Relaxed crystal structures

ZrRhCuSn (F-43m), relaxed in r2SCAN+rVV10:
{"group": "F-43m", "cell": {"a": 6.423}, "sites": [["Zr", "4a", 0, 0, 0], ["Sn", "4b", 0.5, 0.5, 0.5], ["Rh", "4c", 0.25, 0.25, 0.25], ["Cu", "4d", 0.75, 0.75, 0.75]]}

LiZr4Rh4Cu3Sn4 (P-43m), relaxed in r2SCAN+rVV10:
{"group": "P-43m", "cell": {"a": 6.423}, "sites": [["Li", "1a", 0, 0, 0], ["Cu", "3c", 0, 0.5, 0.5], ["Rh", "1b", 0.5, 0.5, 0.5], ["Rh", "3d", 0.5, 0, 0], ["Zr", "4e", 0.2508, 0.2508, 0.2508], ["Sn", "4e", 0.7499, 0.7499, 0.7499]]}

LiZr2Rh2CuSn2 (R3m), relaxed in r2SCAN+rVV10:
{"group": "R3m", "cell": {"a": 4.539, "c": 22.293}, "sites": [["Li", "3a", 0, 0, 0], ["Cu", "3a", 0, 0, 0.4998], ["Zr", "3a", 0, 0, 0.1254], ["Zr", "3a", 0, 0, 0.6244], ["Rh", "3a", 0, 0, 0.2518], ["Rh", "3a", 0, 0, 0.7483], ["Sn", "3a", 0, 0, 0.376], ["Sn", "3a", 0, 0, 0.874]]}

LiZr2Ir2CuSn2 (R3m), relaxed in r2SCAN+rVV10:
{"group": "R3m", "cell": {"a": 4.555, "c": 22.352}, "sites": [["Li", "3a", 0, 0, 0], ["Cu", "3a", 0, 0, 0.4996], ["Zr", "3a", 0, 0, 0.1255], ["Zr", "3a", 0, 0, 0.6244], ["Ir", "3a", 0, 0, 0.2515], ["Ir", "3a", 0, 0, 0.7486], ["Sn", "3a", 0, 0, 0.376], ["Sn", "3a", 0, 0, 0.874]]}

ZrRuZnSn (F-43m), relaxed in r2SCAN+rVV10:
{"group": "F-43m", "cell": {"a": 6.477}, "sites": [["Zr", "4a", 0, 0, 0], ["Sn", "4b", 0.5, 0.5, 0.5], ["Ru", "4c", 0.25, 0.25, 0.25], ["Zn", "4d", 0.75, 0.75, 0.75]]}

LiZr2RhIrCuSn2 (R3m), relaxed in r2SCAN+rVV10:
{"group": "R3m", "cell": {"a": 4.544, "c": 22.358}, "sites": [["Li", "3a", 0, 0, 0], ["Cu", "3a", 0, 0, 0.5013], ["Zr", "3a", 0, 0, 0.1249], ["Zr", "3a", 0, 0, 0.6241], ["Rh", "3a", 0, 0, 0.2518], ["Ir", "3a", 0, 0, 0.7474], ["Sn", "3a", 0, 0, 0.3753], ["Sn", "3a", 0, 0, 0.8741]]}

LiHfZrRh2CuSn2 (R3m), relaxed in r2SCAN+rVV10:
{"group": "R3m", "cell": {"a": 4.523, "c": 22.257}, "sites": [["Li", "3a", 0, 0, 0], ["Cu", "3a", 0, 0, 0.497], ["Hf", "3a", 0, 0, 0.1253], ["Zr", "3a", 0, 0, 0.6236], ["Rh", "3a", 0, 0, 0.2507], ["Rh", "3a", 0, 0, 0.7487], ["Sn", "3a", 0, 0, 0.3752], ["Sn", "3a", 0, 0, 0.8736]]}

LiZr2Rh2CuPbSn (R3m), relaxed in r2SCAN+rVV10:
{"group": "R3m", "cell": {"a": 4.562, "c": 22.472}, "sites": [["Li", "3a", 0, 0, 0], ["Cu", "3a", 0, 0, 0.5021], ["Zr", "3a", 0, 0, 0.126], ["Zr", "3a", 0, 0, 0.6239], ["Rh", "3a", 0, 0, 0.2494], ["Rh", "3a", 0, 0, 0.7506], ["Pb", "3a", 0, 0, 0.3755], ["Sn", "3a", 0, 0, 0.8741]]}

LiZr2Rh2AgSn2 (R3m), relaxed in r2SCAN+rVV10:
{"group": "R3m", "cell": {"a": 4.595, "c": 22.688}, "sites": [["Li", "3a", 0, 0, 0], ["Ag", "3a", 0, 0, 0.5022], ["Zr", "3a", 0, 0, 0.123], ["Zr", "3a", 0, 0, 0.6277], ["Rh", "3a", 0, 0, 0.2537], ["Rh", "3a", 0, 0, 0.7484], ["Sn", "3a", 0, 0, 0.3748], ["Sn", "3a", 0, 0, 0.8775]]}

Zr2RhPtCuSn2 (R3m), relaxed in r2SCAN+rVV10:
{"group": "R3m", "cell": {"a": 4.512, "c": 22.242}, "sites": [["Cu", "3a", 0, 0, 0.5], ["Zr", "3a", 0, 0, 0.1168], ["Zr", "3a", 0, 0, 0.6208], ["Rh", "3a", 0, 0, 0.2424], ["Pt", "3a", 0, 0, 0.744], ["Sn", "3a", 0, 0, 0.3658], ["Sn", "3a", 0, 0, 0.8717]]}

LiHfZrIr2CuSn2 (R3m), relaxed in r2SCAN+rVV10:
{"group": "R3m", "cell": {"a": 4.541, "c": 22.31}, "sites": [["Li", "3a", 0, 0, 0], ["Cu", "3a", 0, 0, 0.496], ["Hf", "3a", 0, 0, 0.1255], ["Zr", "3a", 0, 0, 0.6234], ["Ir", "3a", 0, 0, 0.2503], ["Ir", "3a", 0, 0, 0.749], ["Sn", "3a", 0, 0, 0.3749], ["Sn", "3a", 0, 0, 0.8736]]}

LiZr2RhIrCuSn2 (P-4m2), relaxed in r2SCAN+rVV10:
{"group": "P-4m2", "cell": {"a": 4.538, "c": 6.467}, "sites": [["Li", "1a", 0, 0, 0], ["Ir", "1b", 0.5, 0.5, 0], ["Cu", "1c", 0.5, 0.5, 0.5], ["Rh", "1d", 0, 0, 0.5], ["Zr", "2g", 0, 0.5, 0.2502], ["Sn", "2g", 0, 0.5, 0.7463]]}

LiZr2RhIrCuSn2 (P3m1), relaxed in r2SCAN+rVV10:
{"group": "P3m1", "cell": {"a": 4.464, "c": 8.134}, "sites": [["Sn", "1a", 0, 0, 0], ["Sn", "1a", 0, 0, 0.4764], ["Zr", "1b", "1/3", "2/3", 0.2133], ["Zr", "1c", "2/3", "1/3", 0.7132], ["Ir", "1b", "1/3", "2/3", 0.5587], ["Cu", "1b", "1/3", "2/3", 0.8782], ["Rh", "1c", "2/3", "1/3", 0.0555], ["Li", "1c", "2/3", "1/3", 0.3767]]}

LiZr2RhIrCuSn2 (R3m), relaxed in r2SCAN+rVV10:
{"group": "R3m", "cell": {"a": 4.544, "c": 44.679}, "sites": [["Li", "3a", 0, 0, 0], ["Zr", "3a", 0, 0, 0.0622], ["Ir", "3a", 0, 0, 0.1235], ["Sn", "3a", 0, 0, 0.187], ["Cu", "3a", 0, 0, 0.2487], ["Zr", "3a", 0, 0, 0.312], ["Ir", "3a", 0, 0, 0.3747], ["Sn", "3a", 0, 0, 0.4377], ["Cu", "3a", 0, 0, 0.5025], ["Zr", "3a", 0, 0, 0.563], ["Rh", "3a", 0, 0, 0.626], ["Sn", "3a", 0, 0, 0.6873], ["Li", "3a", 0, 0, 0.7497], ["Zr", "3a", 0, 0, 0.8122], ["Rh", "3a", 0, 0, 0.875], ["Sn", "3a", 0, 0, 0.9372]]}
